Relaxed structures from a DFT study of the (11-24)[1-100] symmetric tilt grain boundary in hcp Zr

They can include metastable forms and reference structures, such as a clean host or a free molecule. Learned potentials proposed many of the starting structures, and made any amorphous part.

One form of the boundary (Zr56), relaxed in r2SCAN:
{"group": "Pnma", "cell": {"a": 8.288, "b": 28.509, "c": 5.621}, "sites": [["Zr", "4c", 0.0506, 0.25, 0.5949], ["Zr", "4c", 0.1933, 0.25, 0.0949], ["Zr", "8d", 0.0232, 0.0483, 0.5998], ["Zr", "8d", 0.0463, 0.1478, 0.4057], ["Zr", "8d", 0.1292, 0.6954, 0.0096], ["Zr", "8d", 0.1408, 0.5854, 0.9593], ["Zr", "8d", 0.1697, 0.0254, 0.0801], ["Zr", "8d", 0.1893, 0.1376, 0.9083]]}

One form of the boundary (Zr56), relaxed in r2SCAN:
{"group": "Pnma", "cell": {"a": 8.288, "b": 28.509, "c": 5.621}, "sites": [["Zr", "4c", 0.0505, 0.75, 0.9051], ["Zr", "4c", 0.1931, 0.75, 0.405], ["Zr", "8d", 0.0232, 0.5483, 0.9], ["Zr", "8d", 0.0463, 0.6478, 0.0943], ["Zr", "8d", 0.1292, 0.1954, 0.4904], ["Zr", "8d", 0.1408, 0.0854, 0.5405], ["Zr", "8d", 0.1697, 0.5254, 0.42], ["Zr", "8d", 0.1893, 0.6376, 0.5917]]}

One form of the boundary (Zr52), relaxed in r2SCAN:
{"group": "Pbcn", "cell": {"a": 5.621, "b": 8.288, "c": 26.58}, "sites": [["Zr", "4c", 0, 0.2161, 0.75], ["Zr", "8d", 0.0436, 0.207, 0.869], ["Zr", "8d", 0.0724, 0.481, 0.4371], ["Zr", "8d", 0.085, 0.1759, 0.5175], ["Zr", "8d", 0.0862, 0.1326, 0.0909], ["Zr", "8d", 0.096, 0.4647, 0.1877], ["Zr", "8d", 0.0965, 0.1063, 0.3027]]}

One form of the boundary (Zr52), relaxed in r2SCAN:
{"group": "Pbcn", "cell": {"a": 5.621, "b": 8.288, "c": 26.575}, "sites": [["Zr", "4c", 0, 0.2161, 0.75], ["Zr", "8d", 0.0435, 0.207, 0.869], ["Zr", "8d", 0.0724, 0.481, 0.4371], ["Zr", "8d", 0.085, 0.1759, 0.5175], ["Zr", "8d", 0.0861, 0.1326, 0.0909], ["Zr", "8d", 0.0961, 0.4646, 0.1878], ["Zr", "8d", 0.0966, 0.1063, 0.3027]]}

One form of the boundary (Zr52), relaxed in r2SCAN:
{"group": "Pbcn", "cell": {"a": 5.621, "b": 8.288, "c": 26.574}, "sites": [["Zr", "4c", 0, 0.2161, 0.25], ["Zr", "8d", 0.0435, 0.2071, 0.369], ["Zr", "8d", 0.0724, 0.481, 0.9371], ["Zr", "8d", 0.0851, 0.1759, 0.0175], ["Zr", "8d", 0.0861, 0.1326, 0.5909], ["Zr", "8d", 0.0961, 0.4646, 0.6878], ["Zr", "8d", 0.0966, 0.1062, 0.8027]]}

The cleaved cell (Zr52, net moment 1 μB), relaxed in r2SCAN:
52
Lattice="5.6207 0 0 0 8.2877 0 0 0 39.5799" pbc="T T F"
Zr 4.564 0.817 6.96
Zr 1.921 2.024 7.8
Zr 3.72 6.3 7.812
Zr 0.772 7.517 8.656
Zr 4.608 3.268 8.775
Zr 1.878 4.684 9.617
Zr 3.652 0.352 9.806
Zr 0.826 1.822 10.667
Zr 4.658 5.765 10.711
Zr 3.628 2.931 11.722
Zr 1.74 7.142 11.712
Zr 0.913 4.239 12.727
Zr 4.639 0.111 12.777
Zr 1.795 1.35 13.718
Zr 3.663 5.539 13.753
Zr 4.602 2.675 14.743
Zr 0.865 6.771 14.739
Zr 1.817 3.917 15.751
Zr 3.688 8.07 15.775
Zr 0.852 1.055 16.759
Zr 4.604 5.183 16.766
Zr 3.682 2.302 17.776
Zr 1.801 6.479 17.768
Zr 0.877 3.602 18.784
Zr 4.618 7.726 18.784
Zr 1.79 0.721 19.79
Zr 3.666 4.864 19.79
Zr 4.618 2.003 20.795
Zr 0.877 6.127 20.796
Zr 1.801 3.25 21.812
Zr 3.682 7.427 21.804
Zr 0.852 0.386 22.821
Zr 4.604 4.546 22.814
Zr 3.688 1.659 23.805
Zr 1.817 5.812 23.829
Zr 0.865 2.958 24.841
Zr 4.602 7.054 24.837
Zr 3.663 4.189 25.826
Zr 1.795 0.091 25.862
Zr 4.639 1.331 26.803
Zr 0.913 5.49 26.853
Zr 1.74 2.587 27.868
Zr 3.628 6.798 27.858
Zr 4.658 3.964 28.869
Zr 0.826 7.907 28.913
Zr 3.652 1.089 29.774
Zr 1.878 5.045 29.963
Zr 4.608 6.461 30.805
Zr 0.772 2.212 30.924
Zr 3.72 3.429 31.768
Zr 1.921 7.705 31.78
Zr 4.564 0.624 32.62

The cleaved cell (Zr52, net moment 3.8 μB), relaxed in r2SCAN:
52
Lattice="5.6207 0 0 0 8.2877 0 0 0 39.5799" pbc="T T F"
Zr 5.019 6.165 7.125
Zr 2.115 4.803 7.468
Zr 4.853 3.445 8.269
Zr 1.559 7.813 8.311
Zr 1.976 2.416 9.553
Zr 3.719 6.284 9.649
Zr 4.844 0.901 10.113
Zr 0.871 5.325 10.185
Zr 3.943 3.758 11.345
Zr 1.867 8.108 11.385
Zr 0.938 2.582 12.446
Zr 4.764 6.718 12.502
Zr 3.839 1.328 13.293
Zr 1.973 5.479 13.311
Zr 1.056 0.024 14.441
Zr 4.709 4.182 14.414
Zr 1.968 2.905 15.429
Zr 3.783 7.052 15.437
Zr 4.753 1.644 16.367
Zr 1.021 5.777 16.369
Zr 1.926 0.366 17.446
Zr 3.829 4.497 17.445
Zr 0.995 3.245 18.442
Zr 4.772 7.372 18.439
Zr 3.828 1.959 19.422
Zr 1.945 6.111 19.424
Zr 1.015 0.689 20.458
Zr 4.744 4.834 20.457
Zr 1.951 3.559 21.469
Zr 3.818 7.708 21.469
Zr 4.762 2.291 22.452
Zr 1.007 6.431 22.456
Zr 1.933 1.019 23.474
Zr 3.832 5.164 23.474
Zr 1.006 3.891 24.512
Zr 4.764 8.033 24.511
Zr 3.813 2.617 25.467
Zr 1.957 6.764 25.467
Zr 1.047 1.345 26.504
Zr 4.721 5.488 26.502
Zr 3.815 0.06 27.539
Zr 1.955 4.203 27.539
Zr 4.769 2.952 28.472
Zr 1 7.094 28.47
Zr 1.906 1.667 29.577
Zr 3.863 5.812 29.576
Zr 4.787 0.385 30.629
Zr 0.982 4.528 30.632
Zr 3.854 3.286 31.402
Zr 1.914 7.427 31.4
Zr 1.031 1.996 32.455
Zr 4.737 6.15 32.455

The cleaved cell (Zr52, net moment 2.3 μB), relaxed in r2SCAN under constraints:
52
Lattice="5.6207 0 0 0 8.2877 0 0 0 39.5799" pbc="T T F"
Zr 1.899 0.238 7.226
Zr 3.722 4.382 7.226
Zr 0.948 3.133 8.16
Zr 4.673 7.277 8.16
Zr 3.737 1.879 9.067
Zr 1.884 6.023 9.067
Zr 0.877 0.611 10.059
Zr 4.743 4.755 10.059
Zr 1.883 3.53 11.064
Zr 3.738 7.674 11.064
Zr 4.623 2.229 12.268
Zr 0.998 6.373 12.268
Zr 1.889 0.973 13.014
Zr 3.731 5.116 13.014
Zr 1.16 3.788 14.079
Zr 4.46 7.931 14.079
Zr 3.676 2.365 15.587
Zr 1.945 6.509 15.587
Zr 0.863 1.191 15.84
Zr 4.758 5.335 15.84
Zr 1.405 3.863 17.242
Zr 4.215 8.006 17.242
Zr 1.948 1.191 18.644
Zr 3.673 5.335 18.644
Zr 4.755 2.365 18.897
Zr 0.866 6.509 18.897
Zr 1.65 3.788 20.405
Zr 3.971 7.931 20.405
Zr 0.921 0.973 21.47
Zr 4.7 5.116 21.47
Zr 3.808 2.229 22.217
Zr 1.812 6.373 22.217
Zr 0.927 3.53 23.421
Zr 4.693 7.674 23.421
Zr 1.945 0.633 24.421
Zr 3.675 4.777 24.421
Zr 4.684 1.901 25.333
Zr 0.937 6.045 25.333
Zr 1.83 3.182 26.428
Zr 3.791 7.325 26.428
Zr 0.921 0.316 27.427
Zr 4.7 4.46 27.427
Zr 3.746 1.575 28.364
Zr 1.874 5.719 28.364
Zr 0.973 2.859 29.48
Zr 4.648 7.003 29.48
Zr 3.715 4.142 30.521
Zr 1.906 8.285 30.521
Zr 4.647 1.244 31.299
Zr 0.974 5.388 31.299
Zr 1.851 2.528 32.354
Zr 3.77 6.672 32.354

The cleaved cell (Zr52, net moment 1 μB), relaxed in r2SCAN under constraints:
52
Lattice="5.6207 0 0 0 8.2877 0 0 0 39.5799" pbc="T T F"
Zr 1.817 2.797 6.865
Zr 4.776 1.566 7.747
Zr 1 5.591 7.736
Zr 3.658 4.359 8.601
Zr 1.88 0.34 8.73
Zr 4.742 7.229 9.515
Zr 0.919 3.227 9.693
Zr 3.732 1.791 10.659
Zr 1.897 6.098 10.668
Zr 4.707 4.77 11.634
Zr 0.814 0.633 11.657
Zr 1.883 3.53 12.623
Zr 3.738 7.674 12.623
Zr 4.623 2.229 13.827
Zr 0.998 6.373 13.827
Zr 1.889 0.973 14.574
Zr 3.731 5.116 14.574
Zr 1.16 3.788 15.639
Zr 4.46 7.931 15.639
Zr 3.676 2.365 17.147
Zr 1.945 6.509 17.147
Zr 0.863 1.191 17.399
Zr 4.758 5.335 17.399
Zr 1.405 3.863 18.802
Zr 4.215 8.006 18.802
Zr 1.948 1.191 20.204
Zr 3.673 5.335 20.204
Zr 4.755 2.365 20.456
Zr 0.866 6.509 20.456
Zr 1.65 3.788 21.964
Zr 3.971 7.931 21.964
Zr 0.921 0.973 23.03
Zr 4.7 5.116 23.03
Zr 3.808 2.229 23.776
Zr 1.812 6.373 23.776
Zr 0.927 3.53 24.98
Zr 4.693 7.674 24.98
Zr 1.95 0.617 25.939
Zr 3.673 4.802 25.976
Zr 4.622 1.915 26.908
Zr 0.909 6.037 26.864
Zr 1.908 3.223 27.988
Zr 3.811 7.305 27.985
Zr 0.874 0.392 28.96
Zr 4.733 4.324 29.001
Zr 1.888 5.803 29.858
Zr 3.675 1.468 30.053
Zr 0.933 2.882 30.921
Zr 4.786 6.93 31.022
Zr 3.616 4.126 31.863
Zr 1.843 8.123 31.857
Zr 0.979 5.334 32.715
